Relaxed point defects in CaB2Si2O8 (Pnma)

Each is one defect in a periodic cell, named by the atoms that it adds and removes. Nearby atoms may have rearranged, and its site needn't be the most stable one. Unless it was free, the lattice is the bulk crystal's, which may come from another functional.

One Si vacancy (B16Ca8O64Si15, net moment 2 μB), relaxed in r2SCAN:
103
Lattice="-8.0423 -7.7314 0 8.0423 -7.7314 0 0 7.7314 8.7732" pbc="T T T"
O 1.738 -11.557 0.541
O -6.487 -7.747 0.61
O -2.577 -5.752 0.583
O 1.57 -3.839 0.603
B -1.875 -12.066 0.698
O 1.52 -8.562 0.733
B -1.983 -7.084 0.679
Ca -4.951 -5.826 0.687
Ca 3.18 -5.756 0.695
O 5.592 -5.69 0.715
B -1.932 -4.455 0.681
B 6.113 -7.049 0.759
O 0.324 -9.4 1.03
O -2.97 -11.17 1.185
O -3.013 -8.022 1.221
O 4.991 -7.936 1.208
O -2.967 -3.49 1.156
O -0.107 -1.925 1.445
O -0.704 -11.891 1.558
Si 0.638 -10.963 1.569
O -0.847 -6.937 1.554
O -0.795 -4.486 1.615
Si 0.439 -3.434 1.691
Si 0.437 -0.422 1.713
O -0.791 0.636 1.672
Si -3.597 -8.142 2.737
Si 4.386 -8.143 2.703
O 3.06 -7.198 2.702
O -4.779 -4.486 2.746
O 3.26 -4.474 2.726
Si -3.555 -3.434 2.674
Si 4.475 -3.399 2.699
O -4.837 -7.114 2.823
O -4.109 -1.941 2.939
O 3.898 -1.915 2.976
O 1.143 -11.129 3.116
O 1.059 -3.516 3.188
O 1.016 -0.317 3.227
O 0.818 -7.936 3.49
B -5.934 -4.444 3.632
B 2.026 -7.09 3.717
Ca -0.84 -5.921 3.697
O -6.599 -5.743 3.686
B 2.128 -4.443 3.673
O -2.431 -3.86 3.748
B 2.048 0.654 3.71
Ca -0.933 1.961 3.695
O -2.473 -7.768 3.834
O 1.529 -5.741 3.83
O 5.603 -3.807 3.792
O -2.534 0.008 3.798
O 2.563 -3.826 4.935
O 2.461 -7.731 4.988
O -5.577 -3.932 4.98
B -2.071 -3.274 5.047
O -1.484 -1.939 4.963
Ca 0.901 -9.743 5.079
B -2.129 -8.334 5.15
B 5.99 -3.247 5.116
Ca 0.93 -1.948 5.078
O 6.547 -1.915 5.09
B -2.094 -0.625 5.078
O 2.367 0.113 5.065
O -1.017 -4.215 5.537
O -0.948 3.552 5.548
O -1.093 -7.386 5.643
O -1.032 0.313 5.568
O 4.167 -5.848 5.71
O -3.952 -5.84 5.982
Si 3.646 -4.348 6.018
O -3.211 -3.284 5.966
O -3.224 -0.647 6.011
Si -4.449 -4.307 6.085
O 4.886 -3.32 6.054
O 4.744 -0.62 6.062
Si -4.444 0.411 6.069
Si 3.49 0.404 6.2
Si -0.458 -7.305 7.129
Si -0.46 -4.316 7.055
O 0.832 -3.369 7.094
Si -0.463 0.386 7.1
Si -0.39 3.403 7.077
O 0.843 4.446 7.143
O 0.785 -8.339 7.163
O 0.718 -0.716 7.186
O 0.119 1.887 7.331
O 0.065 -5.806 7.389
O 3.005 -4.395 7.501
O -5.039 0.328 7.58
O 3.041 3.578 7.612
O 2.861 0.253 7.733
O 2.637 -2.086 7.781
B 2.023 -3.391 7.931
O -1.591 -3.839 8.116
Ca -3.118 -1.911 8.073
Ca 4.992 -1.926 8.084
B 1.877 -0.885 8.053
B -6.111 -0.606 8.072
O -1.647 0.047 8.149
B 1.96 4.487 8.081
O -5.507 -1.917 8.164
O 6.465 0.051 8.237
O -1.51 3.844 8.16
